Relaxed structures from a DFT study of atomic O adsorbed on bare rutile TiO2(110)

They can include metastable forms and reference structures, such as a clean host or a free molecule. Learned potentials proposed many of the starting structures, and made any amorphous part.

A slab (H12O79Ti36), relaxed in r2SCAN+rVV10 with the first 54 atoms held:
127
Lattice="10.9719 0 0 3.3121 10.4601 0 0 0 27" pbc="T T F"
H 0.693 0.504 5
H 3.074 2.247 5
H 5.455 3.991 5
H 7.835 5.734 5
H 10.216 7.477 5
H 12.597 9.221 5
H 6.201 1.511 5.433
O 2.484 1.582 5.391
O 4.865 3.325 5.391
H 8.581 3.255 5.433
H 10.962 4.998 5.433
O 7.245 5.068 5.391
H 2.371 6.741 5.433
O 9.626 6.812 5.391
H 4.751 8.485 5.433
O 12.007 8.555 5.391
H 7.132 10.228 5.433
O 3.415 10.299 5.391
O 6.676 0.872 6.001
O 9.057 2.615 6.001
O 11.438 4.358 6.001
O 2.846 6.102 6.001
O 5.227 7.845 6.001
O 7.608 9.588 6.001
Ti 0 0 7.27
Ti 5.486 0 7.27
O 9.032 0.152 7.27
O 4.321 1.591 7.27
Ti 2.381 1.743 7.27
Ti 7.867 1.743 7.27
O 11.413 1.895 7.27
O 6.701 3.335 7.27
Ti 4.761 3.487 7.27
Ti 10.247 3.487 7.27
O 2.821 3.639 7.27
O 9.082 5.078 7.27
Ti 1.656 5.23 7.27
Ti 7.142 5.23 7.27
O 5.202 5.382 7.27
O 11.463 6.821 7.27
Ti 4.037 6.973 7.27
Ti 9.523 6.973 7.27
O 7.583 7.125 7.27
O 2.871 8.565 7.27
Ti 6.417 8.717 7.27
Ti 11.903 8.717 7.27
O 9.963 8.869 7.27
O 5.252 10.308 7.27
O 6.676 0.872 8.538
O 9.057 2.615 8.538
O 11.438 4.358 8.538
O 2.846 6.102 8.538
O 5.227 7.845 8.538
O 7.608 9.588 8.538
O 2.389 1.72 9.306
O 4.78 3.472 9.303
O 7.164 5.219 9.303
O 9.556 6.969 9.306
O 11.939 8.712 9.32
O 3.32 10.435 9.321
Ti 3.588 2.573 10.444
Ti 8.383 6.084 10.444
Ti 1.193 0.819 10.482
O 7.115 2.779 10.546
O 2.426 4.167 10.53
Ti 5.986 4.327 10.457
O 4.817 5.917 10.535
O 7.207 7.668 10.53
Ti 10.778 7.837 10.482
Ti 13.135 9.547 10.543
O 8.639 0.698 10.578
O 4.731 1.028 10.551
O 11.016 2.436 10.553
O 9.505 4.524 10.551
O 11.884 6.254 10.568
O 3.296 7.994 10.593
O 9.577 9.417 10.553
O 5.676 9.742 10.568
Ti 6.701 0.847 10.675
Ti 9.082 2.59 10.677
Ti 11.462 4.332 10.677
Ti 2.878 6.06 10.677
Ti 5.266 7.81 10.677
Ti 7.635 9.564 10.676
O 2.395 1.744 11.848
O 4.769 3.482 11.842
O 7.157 5.23 11.842
O 9.529 6.969 11.849
O 0.034 0.003 11.863
O 11.901 8.694 11.864
O 6.656 0.905 12.52
O 9.04 2.653 12.519
O 11.46 4.327 12.529
O 2.881 6.003 12.512
O 5.319 7.79 12.512
O 7.642 9.563 12.529
O 9.008 0.196 13.649
Ti 2.396 1.733 13.63
Ti 4.742 3.492 13.624
Ti 7.154 5.258 13.625
Ti 9.539 6.963 13.631
O 2.921 8.508 13.684
Ti 11.953 8.629 13.721
Ti 3.393 10.392 13.72
O 11.454 6.828 13.943
O 5.26 10.326 13.944
O 4.306 1.627 13.955
O 11.458 1.818 13.969
Ti 7.782 1.869 13.993
O 6.657 3.406 13.994
Ti 10.265 3.463 14.002
O 2.86 3.578 13.987
O 9.064 5.11 13.956
Ti 1.682 5.193 14.006
O 5.245 5.335 13.955
Ti 4.064 6.948 13.976
O 7.639 7.078 13.987
Ti 6.457 8.688 14.006
O 10.034 8.81 13.971
Ti 8.826 10.445 14.001
O 12.689 10.152 14.963
O 6.71 0.863 15.055
O 9.066 2.586 15.054
O 11.447 4.341 15.069
O 2.849 6.115 15.054
O 5.224 7.854 15.054
O 7.632 9.582 15.069

A slab (H12O79Ti36), relaxed in r2SCAN+rVV10 with the first 54 atoms held:
127
Lattice="10.9719 0 0 3.3121 10.4601 0 0 0 27" pbc="T T F"
H 0.693 0.504 5
H 3.074 2.247 5
H 5.455 3.991 5
H 7.835 5.734 5
H 10.216 7.477 5
H 12.597 9.221 5
H 6.201 1.511 5.433
O 2.484 1.582 5.391
O 4.865 3.325 5.391
H 8.581 3.255 5.433
H 10.962 4.998 5.433
O 7.245 5.068 5.391
H 2.371 6.741 5.433
O 9.626 6.812 5.391
H 4.751 8.485 5.433
O 12.007 8.555 5.391
H 7.132 10.228 5.433
O 3.415 10.299 5.391
O 6.676 0.872 6.001
O 9.057 2.615 6.001
O 11.438 4.358 6.001
O 2.846 6.102 6.001
O 5.227 7.845 6.001
O 7.608 9.588 6.001
Ti 0 0 7.27
Ti 5.486 0 7.27
O 9.032 0.152 7.27
O 4.321 1.591 7.27
Ti 2.381 1.743 7.27
Ti 7.867 1.743 7.27
O 11.413 1.895 7.27
O 6.701 3.335 7.27
Ti 4.761 3.487 7.27
Ti 10.247 3.487 7.27
O 2.821 3.639 7.27
O 9.082 5.078 7.27
Ti 1.656 5.23 7.27
Ti 7.142 5.23 7.27
O 5.202 5.382 7.27
O 11.463 6.821 7.27
Ti 4.037 6.973 7.27
Ti 9.523 6.973 7.27
O 7.583 7.125 7.27
O 2.871 8.565 7.27
Ti 6.417 8.717 7.27
Ti 11.903 8.717 7.27
O 9.963 8.869 7.27
O 5.252 10.308 7.27
O 6.676 0.872 8.538
O 9.057 2.615 8.538
O 11.438 4.358 8.538
O 2.846 6.102 8.538
O 5.227 7.845 8.538
O 7.608 9.588 8.538
O 2.398 1.733 9.3
O 4.783 3.476 9.3
O 7.161 5.219 9.303
O 9.542 6.96 9.3
O 11.923 8.708 9.3
O 3.332 10.449 9.303
Ti 1.238 0.829 10.459
Ti 3.615 2.572 10.463
Ti 5.989 4.321 10.46
O 4.807 5.925 10.549
Ti 8.373 6.067 10.46
O 7.195 7.673 10.549
Ti 10.756 7.802 10.463
Ti 13.137 9.542 10.459
O 8.65 0.7 10.575
O 4.752 1.036 10.567
O 11.016 2.432 10.575
O 7.126 2.78 10.584
O 2.419 4.176 10.559
O 9.493 4.513 10.584
O 11.873 6.25 10.567
O 3.289 7.998 10.558
O 9.583 9.421 10.559
O 5.677 9.746 10.558
Ti 6.716 0.841 10.712
Ti 9.089 2.582 10.731
Ti 11.465 4.318 10.711
Ti 2.875 6.061 10.681
Ti 5.259 7.811 10.684
Ti 7.647 9.555 10.682
O 2.417 1.721 11.824
O 4.751 3.498 11.823
O 7.137 5.25 11.825
O 9.527 6.996 11.823
O 11.927 8.684 11.824
O 3.344 10.43 11.826
O 2.848 6.073 12.533
O 5.246 7.83 12.53
O 7.645 9.586 12.532
O 6.728 0.879 12.563
O 9.076 2.599 12.594
O 11.426 4.319 12.563
Ti 2.411 1.717 13.622
Ti 4.763 3.494 13.621
Ti 7.157 5.221 13.614
Ti 9.527 6.982 13.621
Ti 11.931 8.688 13.622
Ti 3.327 10.452 13.615
O 9.067 0.06 13.867
O 11.501 1.842 13.867
O 6.646 3.365 13.857
O 9.08 5.148 13.857
O 4.331 1.631 13.954
O 2.844 3.577 13.962
Ti 1.665 5.213 14.016
O 5.244 5.342 13.964
O 11.432 6.831 13.954
Ti 4.051 6.963 14.017
O 7.619 7.082 13.964
O 2.868 8.586 13.958
Ti 6.431 8.706 14.017
O 10.027 8.837 13.962
O 5.243 10.326 13.958
Ti 8.82 10.453 14.016
Ti 7.891 1.739 14.068
Ti 10.254 3.47 14.067
O 6.715 0.881 15.105
O 11.427 4.332 15.105
O 2.849 6.083 15.074
O 5.242 7.834 15.078
O 7.634 9.587 15.074
O 9.49 2.035 15.272
O 8.652 3.178 15.268
